Relaxed surfaces of ErPt5Ga2 (I4/mmm)

Miller indices refer to the conventional cell with roughly a = 4.1 Å, c = 14.6 Å. A slab's termination, or an adsorbate's site, needn't be the most stable one. Unless it was free, the lattice is the bulk crystal's, which may come from another functional.

A (114) slab with O added as an adsorbate (Er4Ga8OPt20), relaxed in RPBE with the first 16 atoms held:
33
Lattice="5.8679 0 0 2.9339 9.6749 0 0 0 22.5569" pbc="T T F"
Ga 5.87 9.293 6.284
Ga 2.934 9.417 6.448
Pt 1.531 1.847 6.481
Pt 4.338 1.847 6.481
Er 5.869 4.442 6.488
Pt 2.932 4.372 6.615
Pt 4.367 7.159 6.712
Pt 7.37 7.159 6.711
Pt 5.868 2.62 8.799
Ga 5.868 7.507 8.825
Pt 4.399 9.661 8.772
Pt 7.337 9.66 8.772
Er 2.934 2.596 8.872
Ga 2.934 7.425 8.852
Pt 4.426 5.23 9.009
Pt 7.31 5.231 9.01
Pt 4.459 7.809 11.03
Pt 7.357 7.82 11.085
Pt 2.928 0.728 11.247
Er 5.858 0.757 11.173
Ga 5.887 5.529 11.216
Ga 2.938 5.605 11.182
Pt 1.452 3.336 11.334
Pt 4.392 3.38 11.254
Pt 4.397 5.886 13.321
Pt 7.391 5.926 13.333
Pt 2.877 8.59 13.436
Pt 4.419 1.625 13.516
Pt 1.411 1.631 13.586
Ga 2.926 3.708 13.619
Er 5.867 8.61 13.686
Ga 5.887 3.805 13.768
O 4.262 9.532 14.756

A (114) slab with O added as an adsorbate (Er4Ga8OPt20), relaxed in RPBE with the first 16 atoms held:
33
Lattice="5.8679 0 0 2.9339 9.6749 0 0 0 22.5569" pbc="T T F"
Ga 5.87 9.293 6.284
Ga 2.934 9.417 6.448
Pt 1.531 1.847 6.481
Pt 4.338 1.847 6.481
Er 5.869 4.442 6.488
Pt 2.932 4.372 6.615
Pt 4.367 7.159 6.712
Pt 7.37 7.159 6.711
Pt 5.868 2.62 8.799
Ga 5.868 7.507 8.825
Pt 4.399 9.661 8.772
Pt 7.337 9.66 8.772
Er 2.934 2.596 8.872
Ga 2.934 7.425 8.852
Pt 4.426 5.23 9.009
Pt 7.31 5.231 9.01
Pt 4.425 7.8 11.039
Pt 7.308 7.791 11.029
Pt 2.923 0.718 11.233
Er 5.871 0.751 11.166
Ga 5.827 5.495 11.219
Ga 2.936 5.579 11.187
Pt 1.457 3.37 11.317
Pt 4.376 3.363 11.354
Pt 7.312 5.838 13.259
Pt 4.331 6.155 13.309
Pt 2.922 8.657 13.43
Pt 4.465 1.387 13.525
Pt 1.415 1.479 13.594
Er 5.871 8.597 13.578
Ga 2.956 3.526 13.658
Ga 5.903 3.641 13.899
O 4.33 4.459 14.689

A (114) slab with CO added as an adsorbate (CEr4Ga8OPt20), relaxed in RPBE with the first 16 atoms held:
34
Lattice="5.8679 0 0 2.9339 9.6749 0 0 0 22.5569" pbc="T T F"
Ga 5.87 9.293 6.284
Ga 2.934 9.417 6.448
Pt 1.531 1.847 6.481
Pt 4.338 1.847 6.481
Er 5.869 4.442 6.488
Pt 2.932 4.372 6.615
Pt 4.367 7.159 6.712
Pt 7.37 7.159 6.711
Pt 5.868 2.62 8.799
Ga 5.868 7.507 8.825
Pt 4.399 9.661 8.772
Pt 7.337 9.66 8.772
Er 2.934 2.596 8.872
Ga 2.934 7.425 8.852
Pt 4.426 5.23 9.009
Pt 7.31 5.231 9.01
Pt 4.445 7.798 11.034
Pt 7.337 7.807 11.058
Er 5.853 0.741 11.194
Ga 5.887 5.493 11.218
Ga 2.94 5.559 11.185
Pt 2.918 0.716 11.266
Pt 1.468 3.303 11.335
Pt 4.4 3.344 11.286
Pt 4.39 5.88 13.326
Pt 7.401 5.893 13.33
Pt 2.964 8.533 13.516
Er 5.925 8.544 13.54
Pt 4.383 1.578 13.578
Pt 1.395 1.479 13.674
Ga 2.898 3.655 13.734
Ga 5.868 3.767 13.753
C 0.673 0.097 15.01
O 0.659 0.008 16.199

A (114) slab with CO added as an adsorbate (CEr4Ga8OPt20), relaxed in RPBE with the first 16 atoms held:
34
Lattice="5.8679 0 0 2.9339 9.6749 0 0 0 22.5569" pbc="T T F"
Ga 5.87 9.293 6.284
Ga 2.934 9.417 6.448
Pt 1.531 1.847 6.481
Pt 4.338 1.847 6.481
Er 5.869 4.442 6.488
Pt 2.932 4.372 6.615
Pt 4.367 7.159 6.712
Pt 7.37 7.159 6.711
Pt 5.868 2.62 8.799
Ga 5.868 7.507 8.825
Pt 4.399 9.661 8.772
Pt 7.337 9.66 8.772
Er 2.934 2.596 8.872
Ga 2.934 7.425 8.852
Pt 4.426 5.23 9.009
Pt 7.31 5.231 9.01
Pt 4.41 7.816 11.102
Pt 7.333 7.814 11.099
Er 5.868 0.748 11.196
Ga 5.87 5.495 11.208
Ga 2.935 5.568 11.178
Pt 2.933 0.711 11.267
Pt 1.467 3.336 11.269
Pt 4.399 3.335 11.267
Pt 4.385 5.793 13.321
Pt 7.357 5.793 13.322
Er 5.875 8.575 13.535
Pt 1.436 1.534 13.575
Pt 4.436 1.533 13.577
Pt 2.94 8.337 13.573
Ga 2.937 3.607 13.652
Ga 5.87 3.697 13.817
C 2.942 8.752 15.393
O 2.943 8.936 16.542
